Relaxed crystal structures

Dy2O2IBr (P4mm), relaxed in rev-vdW-DF2:
{"group": "P4mm", "cell": {"a": 3.873, "c": 8.739}, "sites": [["Dy", "1a", 0, 0, 0], ["Dy", "1b", 0.5, 0.5, 0.2558], ["O", "2c", 0.5, 0, 0.1283], ["I", "1a", 0, 0, 0.4725], ["Br", "1b", 0.5, 0.5, 0.8145]]}

Ca(OH)Br (P63mc), relaxed in rev-vdW-DF2:
{"group": "P6_3mc", "cell": {"a": 3.911, "c": 10.377}, "sites": [["Ca", "2b", "1/3", "2/3", 0], ["O", "2a", 0, 0, 0.0608], ["H", "2a", 0, 0, 0.1553], ["Br", "2b", "1/3", "2/3", 0.3097]]}

Ca(OH)Br (P3m1), relaxed in rev-vdW-DF2:
{"group": "P3m1", "cell": {"a": 3.872, "c": 5.328}, "sites": [["Ca", "1b", "1/3", "2/3", 0], ["O", "1a", 0, 0, 0.1329], ["H", "1a", 0, 0, 0.3169], ["Br", "1c", "2/3", "1/3", 0.6329]]}

Si2O3Br2 (P321), relaxed in rev-vdW-DF2:
{"group": "P321", "cell": {"a": 4.972, "c": 8.168}, "sites": [["Si", "2d", "1/3", "2/3", 0.0674], ["O", "3e", 0.3928, 0, 0], ["Br", "2d", "1/3", "2/3", 0.3368]]}

HSi2O3Br (R3), relaxed in rev-vdW-DF2:
{"group": "R3", "cell": {"a": 5.038, "c": 18.033}, "sites": [["Si", "3a", 0, 0, 0.6998], ["Si", "3a", 0, 0, 0.3059], ["O", "9b", 0.402, 0.0002, 0.004], ["Br", "3a", 0, 0, 0.8228], ["H", "3a", 0, 0, 0.2246]]}

HSi2O3Br (P1), relaxed in rev-vdW-DF2:
{"group": "P1", "cell": {"a": 4.93, "b": 5.035, "c": 6.467, "alpha": 89.79, "beta": 69.81, "gamma": 61.17}, "sites": [["H", "1a", 0, 0, 0], ["Si", "1a", 0.1587, 0.4839, 0.4134], ["Si", "1a", 0.9332, 0.0894, 0.2363], ["O", "1a", 0.044, 0.3439, 0.2554], ["O", "1a", 0.1534, 0.7918, 0.332], ["O", "1a", 0.5341, 0.234, 0.3958], ["Br", "1a", 0.8056, 0.6014, 0.7681]]}

YOBr (R-3m), relaxed in rev-vdW-DF2:
{"group": "R-3m", "cell": {"a": 3.82, "c": 29.695}, "sites": [["Y", "6c", 0, 0, 0.2855], ["O", "6c", 0, 0, 0.3621], ["Br", "6c", 0, 0, 0.1128]]}

Si2O3BrCl (P1), relaxed in rev-vdW-DF2:
{"group": "P1", "cell": {"a": 5.019, "b": 4.866, "c": 8.213, "alpha": 90.06, "beta": 110.31, "gamma": 61.03}, "sites": [["Si", "1a", 0.3756, 0.8122, 0.0694], ["Si", "1a", 0.6208, 0.1897, 0.9309], ["O", "1a", -0.002, 0.1199, -0.001], ["O", "1a", 0.3779, 0.5573, 0.9399], ["O", "1a", 0.6182, 0.937, 0.0594], ["Br", "1a", 0.5469, 0.5831, 0.345], ["Cl", "1a", 0.4605, 0.1366, 0.6757]]}

Si2O3Br2 (C2), relaxed in rev-vdW-DF2:
{"group": "C2", "cell": {"a": 8.762, "b": 4.864, "c": 8.496, "beta": 112.37}, "sites": [["Si", "4c", 0.1877, 0, 0.0669], ["O", "2a", 0, 0.1206, 0], ["O", "4c", 0.1899, 0.7446, 0.9435], ["Br", "4c", 0.2304, 0.3584, 0.6677]]}
